Relaxed surfaces of HfTe (I41md)

Miller indices refer to the conventional cell with roughly a = 3.8 Å, c = 13.1 Å. A slab's termination, or an adsorbate's site, needn't be the most stable one. Unless it was free, the lattice is the bulk crystal's, which may come from another functional.

A (112) slab (12 Hf and 12 Te atoms), relaxed in r2SCAN with the first 8 atoms held:
24
Lattice="5.3613 0 0 0 7.0662 0 0 0 27.8138" pbc="T T F"
Te 0 3.009 12.461
Te 4.021 6.542 12.461
Hf 1.34 0.482 12.873
Hf 2.681 4.015 12.873
Te 2.681 1.992 14.941
Te 1.34 5.525 14.941
Hf 0 2.998 15.353
Hf 4.021 6.531 15.353
Te 3.789 1.664 7.281
Te 0.232 5.197 7.281
Hf 1.101 2.633 8.168
Hf 2.92 6.166 8.168
Te 1.327 0.499 10.007
Te 2.693 4.032 10.007
Hf 4.015 1.493 10.275
Hf 0.006 5.026 10.275
Te 0.039 0.969 17.335
Te 3.982 4.502 17.335
Hf 2.755 1.945 18.109
Hf 1.266 5.479 18.109
Hf 5.32 0.853 20.045
Hf 4.062 4.386 20.045
Te 1.348 3.396 20.367
Te 2.673 6.929 20.367

A (103) slab (10 Hf and 10 Te atoms), relaxed in r2SCAN with the first 6 atoms held:
20
Lattice="3.791 0 0 -1.8955 8.665 0 0 0 27.8734" pbc="T T F"
Te 0 1.625 11.792
Hf 0 6.156 13.221
Hf 1.895 1.201 13.936
Te 1.895 4.091 13.937
Te 1.895 7.802 14.653
Hf 0 3.668 16.081
Te 0 0.469 7.735
Hf 1.895 2.506 8.292
Hf 1.895 6.5 8.417
Te 0 4.496 8.631
Hf 1.895 0.07 10.142
Hf 1.895 3.731 11.018
Te 1.895 6.654 11.146
Te 1.895 1.611 16.803
Hf 0 7.418 16.869
Te 1.895 5.352 17.419
Hf 0 1.129 18.919
Hf 0 4.758 19.408
Te 0 7.718 19.804
Te 1.895 2.875 20.497

A (105) slab (14 Hf and 14 Te atoms), relaxed in r2SCAN with the first 12 atoms held:
28
Lattice="3.791 0 0 -1.8955 11.5138 0 0 0 28.6355" pbc="T T F"
Hf 1.895 5.273 11.805
Te 0 3.095 11.987
Hf 0 10.249 12.344
Te 1.895 8.072 12.525
Hf 1.895 2.152 13.958
Te 1.895 11.488 14.139
Hf 0 7.129 14.496
Te 1.895 4.951 14.677
Hf 0 10.545 16.111
Te 1.895 8.368 16.292
Hf 0 4.008 16.649
Te 1.895 1.831 16.83
Te 0 9.333 7.367
Te 0 2.74 7.717
Hf 1.895 11.429 7.831
Hf 1.895 4.658 8.728
Hf 1.895 8.65 9.618
Te 0 6.437 9.805
Hf 1.895 1.949 9.978
Te 1.895 11.313 10.535
Te 1.895 5.294 18.354
Hf 0 7.483 18.4
Hf 0 1.087 18.822
Te 0 10.324 19.096
Hf 0 4.078 20.067
Hf 1.895 8.748 20.599
Te 1.895 2.093 20.887
Te 0 6.736 21.322

A (110) slab (24 Hf and 24 Te atoms), relaxed in r2SCAN:
48
Lattice="5.3613 0 0 0 13.076 0 0 0 31.0838" pbc="T T F"
Te 3.099 12.13 7.185
Hf 0.534 0.281 7.875
Te 4.061 2.348 8.565
Te 1.085 8.726 8.612
Hf 3.778 10.037 9.045
Hf 1.363 3.059 9.079
Te 2.774 5.501 9.9
Hf 2.743 0.088 10.047
Hf 0.116 6.573 10.32
Te 0.03 12.036 10.263
Hf 4.001 3.258 11.418
Hf 1.298 9.722 11.413
Te 3.983 8.671 11.517
Te 1.337 2.117 11.655
Hf 2.685 6.425 12.74
Te 2.667 11.927 12.843
Te 0.007 5.358 12.872
Hf 5.342 13.025 12.932
Te 1.336 8.64 14.144
Te 3.999 2.147 14.201
Hf 4.011 9.769 14.202
Hf 1.325 3.21 14.28
Te 2.698 5.407 15.499
Hf 2.668 13.017 15.527
Hf 0.013 6.479 15.557
Te 5.344 11.945 15.585
Hf 1.356 9.748 16.804
Te 1.345 2.102 16.939
Hf 4.031 3.231 16.881
Te 4.043 8.685 16.883
Te 0.014 5.389 18.241
Hf 2.7 6.487 18.151
Te 2.673 11.896 18.212
Hf 5.357 12.963 18.344
Te 1.344 8.655 19.429
Te 4.059 2.133 19.567
Hf 1.382 3.184 19.67
Hf 4.041 9.796 19.666
Hf 2.564 0.035 20.763
Te 2.651 5.498 20.821
Hf 5.299 6.626 21.037
Te 5.267 12.039 21.184
Hf 4.264 3.499 22.039
Hf 1.318 9.597 22.005
Te 1.596 2.188 22.472
Te 3.981 8.886 22.518
Hf 2.147 6.819 23.209
Te 4.942 5.592 23.899

A (211) slab (14 Hf and 14 Te atoms), relaxed in r2SCAN with the first 10 atoms held:
28
Lattice="7.0662 0 0 -3.0508 7.9089 0 0 0 26.209" pbc="T T F"
Hf 6.049 1.425 11.283
Te -0.524 6.158 11.563
Te 4.026 3.37 11.984
Hf 2.516 0.971 12.544
Hf 4.015 6.092 12.964
Te 0.493 2.916 13.245
Te 5.043 0.128 13.665
Hf 0.482 5.637 14.225
Hf 5.032 2.85 14.646
Te -1.541 7.583 14.926
Te -0.587 5.933 7.193
Hf 2.126 5.161 8.121
Hf 4.147 7.428 8.14
Te 5.148 1.878 8.387
Hf 0.584 7.52 9.316
Hf 4.967 4.743 9.547
Te 1.525 1.551 9.766
Te 3.007 6.644 10.486
Hf 1.504 4.248 10.861
Te 2.984 4.768 15.251
Hf 1.592 2.32 15.937
Hf 3.071 7.445 16.491
Te -0.429 4.244 16.648
Te 4.137 1.691 17.202
Hf -0.388 7.003 17.422
Hf 4.022 4.644 17.777
Te 0.715 0.981 18.384
Te 1.942 6.106 18.923

A (116) slab (28 Hf and 28 Te atoms), relaxed in r2SCAN with the first 20 atoms held:
56
Lattice="5.3613 0 0 0 20.7285 0 0 0 26.8371" pbc="T T F"
Te 2.681 1.358 11.729
Te 4.021 6.54 11.729
Te 2.681 11.722 11.729
Te 4.021 16.905 11.729
Hf 0 2.044 12.573
Hf 1.34 7.226 12.573
Hf 0 12.408 12.573
Hf 1.34 17.591 12.573
Te 1.34 4.46 13.42
Te 0 9.643 13.42
Te 1.34 14.825 13.42
Te 0 20.007 13.42
Hf 4.021 5.146 14.264
Hf 2.681 10.328 14.264
Hf 4.021 15.511 14.264
Hf 2.681 20.693 14.264
Te 4.021 2.38 15.111
Te 2.681 7.563 15.111
Te 4.021 12.745 15.111
Te 2.681 17.927 15.111
Te 4.093 20.62 7.905
Te 2.603 5.291 7.958
Hf 3.403 8.036 8.031
Te 3.961 10.819 8.126
Te 2.728 15.838 8.206
Hf 3.207 2.499 8.412
Hf 5.325 6.236 9.222
Hf 1.274 11.316 9.35
Hf 0.071 16.459 9.327
Hf 0.89 0.894 9.471
Te 1.402 18.854 9.936
Te 5.317 3.472 10.033
Te 1.389 8.553 9.991
Te 5.323 13.709 9.968
Hf 4.051 9.348 10.79
Hf 2.623 14.519 10.821
Hf 4.081 19.698 10.842
Hf 2.652 4.189 10.862
Hf 0.01 18.646 15.891
Hf 1.466 3.025 16.005
Hf 5.247 8.268 15.967
Hf 1.425 13.444 15.98
Te 0.09 5.49 16.753
Te 1.203 10.624 16.866
Te 0.004 15.849 16.886
Hf 2.637 19.993 17.241
Hf 2.785 5.962 17.549
Hf 3.837 11.162 17.458
Hf 2.696 16.353 17.531
Hf 4.314 3.085 17.832
Te 5.327 0.229 17.911
Te 3.962 8.458 18.598
Te 2.763 13.605 18.59
Hf 0.003 18.111 18.702
Te 1.82 3.572 19.008
Te 2.677 18.192 19.726

A (114) slab (28 Hf and 28 Te atoms), relaxed in r2SCAN with the first 22 atoms held:
56
Lattice="8.8699 0 0 -3.2406 10.2212 0 0 0 29.5098" pbc="T T F"
Hf 0.768 3.056 12.335
Hf -0.852 8.166 12.335
Te 3.592 2.545 12.682
Te 1.971 7.655 12.682
Hf 5.203 0.244 13.372
Hf 3.583 5.354 13.372
Te 7.216 2.288 13.719
Te 5.596 7.398 13.719
Hf 7.208 5.097 14.408
Hf 5.588 10.208 14.408
Te 1.161 4.586 14.755
Te -0.459 9.697 14.755
Hf 2.773 2.285 15.444
Hf 1.153 7.396 15.444
Te 4.786 4.329 15.791
Te 3.166 9.44 15.791
Hf 6.398 2.028 16.481
Hf 4.777 7.139 16.481
Te 0.351 1.517 16.828
Te -1.269 6.628 16.828
Hf 0.342 4.327 17.517
Hf -1.278 9.437 17.517
Te 4.181 0.927 7.324
Te 5.261 8.838 8.315
Te 7.036 3.78 8.361
Hf 4.259 3.419 8.612
Hf 2.481 8.936 8.575
Te 1.524 3.398 9.413
Hf 6.724 6.455 9.439
Hf 8.398 1.408 9.472
Te -0.183 8.423 9.483
Hf 3.207 1.043 10.185
Hf 1.522 6.272 10.267
Te 4.292 5.583 10.546
Te 5.994 0.484 10.669
Hf 6.044 3.325 11.18
Hf 4.422 8.41 11.22
Te 0.798 0.244 11.67
Te -0.826 5.368 11.674
Te 2.325 6.411 17.773
Te 3.968 1.244 17.852
Hf 3.852 4.116 18.417
Hf 2.282 9.17 18.73
Te 5.151 8.731 18.823
Te 6.769 3.612 19.071
Hf 8.465 1.265 19.606
Hf 5.412 6.099 19.909
Te -0.16 8.108 20.086
Te 1.583 3.475 20.222
Hf 2.792 0.739 20.456
Hf 2.355 6.368 20.569
Te 5.627 0.687 21.218
Hf 4.413 3.479 21.17
Hf 4.107 8.512 21.408
Te 0.535 0.264 22.152
Te 4.356 5.964 22.688

A (107) slab (14 Hf and 14 Te atoms), relaxed in r2SCAN with the first 12 atoms held:
28
Lattice="3.791 0 0 -1.8955 14.7918 0 0 0 25.6103" pbc="T T F"
Te 0 11.845 10.851
Hf 1.895 14.026 10.989
Te 1.895 3.599 11.27
Hf 0 5.78 11.408
Te 0 8.444 12.527
Hf 1.895 10.625 12.665
Te 1.895 0.198 12.946
Hf 0 2.379 13.083
Te 0 5.043 14.203
Hf 1.895 7.224 14.34
Te 0 11.589 14.621
Hf 1.895 13.77 14.759
Te 1.895 3.562 7.221
Te 1.895 10.315 7.556
Hf 0 12.372 8.22
Hf 0 5.392 8.327
Te 1.895 0.327 8.958
Hf 0 2.554 9.383
Te 1.895 7.106 9.551
Hf 0 9.304 9.654
Te 0 1.665 15.925
Hf 1.895 3.903 16.02
Hf 1.895 10.325 16.254
Te 0 8.251 16.368
Hf 1.895 0.054 17.282
Hf 1.895 6.492 17.493
Te 1.895 12.791 17.69
Te 0 4.507 18.297
